Relaxed crystal structures

Y2Pt3In5 (Cmc21), relaxed in r2SCAN:
{"group": "Cmc2_1", "cell": {"a": 4.454, "b": 26.557, "c": 7.274}, "sites": [["Y", "4a", 0, 0.0223, 0], ["Y", "4a", 0, 0.325, 0.0817], ["Pt", "4a", 0, 0.1093, 0.7595], ["Pt", "4a", 0, 0.2722, 0.5868], ["Pt", "4a", 0, 0.455, 0.7814], ["In", "4a", 0, 0.0985, 0.3746], ["In", "4a", 0, 0.2078, 0.291], ["In", "4a", 0, 0.2067, 0.8791], ["In", "4a", 0, 0.3765, 0.5237], ["In", "4a", 0, 0.4474, 0.1676]]}

Y4Pt3Si (Pm), relaxed in r2SCAN:
{"group": "Pm", "cell": {"a": 7.351, "b": 4.288, "c": 5.658, "beta": 89.89}, "sites": [["Y", "1a", 0.179, 0, 0.138], ["Y", "1a", 0.6896, 0, 0.3759], ["Y", "1b", 0.8177, 0.5, 0.8684], ["Y", "1b", 0.3268, 0.5, 0.6437], ["Pt", "1a", 0.048, 0, 0.6591], ["Pt", "1a", 0.5384, 0, 0.8748], ["Pt", "1b", 0.9593, 0.5, 0.3556], ["Si", "1b", 0.4629, 0.5, 0.1436]]}

Y4PtCu3 (Pmm2), relaxed in LDA:
{"group": "Pmm2", "cell": {"a": 3.691, "b": 4.35, "c": 10.116}, "sites": [["Y", "1a", 0, 0, 0], ["Y", "1b", 0, 0.5, 0.2788], ["Y", "1c", 0.5, 0, 0.5001], ["Y", "1d", 0.5, 0.5, 0.7794], ["Pt", "1a", 0, 0, 0.7176], ["Cu", "1b", 0, 0.5, 0.5619], ["Cu", "1c", 0.5, 0, 0.2091], ["Cu", "1d", 0.5, 0.5, 0.0702]]}

Y2PtGa (P21/m), relaxed in r2SCAN:
{"group": "P2_1/m", "cell": {"a": 5.883, "b": 4.401, "c": 7.702, "beta": 113.11}, "sites": [["Y", "2e", 0.2065, 0.25, 0.4338], ["Y", "2e", 0.2339, 0.25, 0.9133], ["Pt", "2e", 0.6382, 0.25, 0.2904], ["Ga", "2e", 0.6755, 0.25, 0.7926]]}

YPtIn5 (P4/mmm), relaxed in r2SCAN:
{"group": "P4/mmm", "cell": {"a": 4.685, "c": 7.443}, "sites": [["Y", "1a", 0, 0, 0], ["Pt", "1b", 0, 0, 0.5], ["In", "1c", 0.5, 0.5, 0], ["In", "4i", 0, 0.5, 0.2967]]}
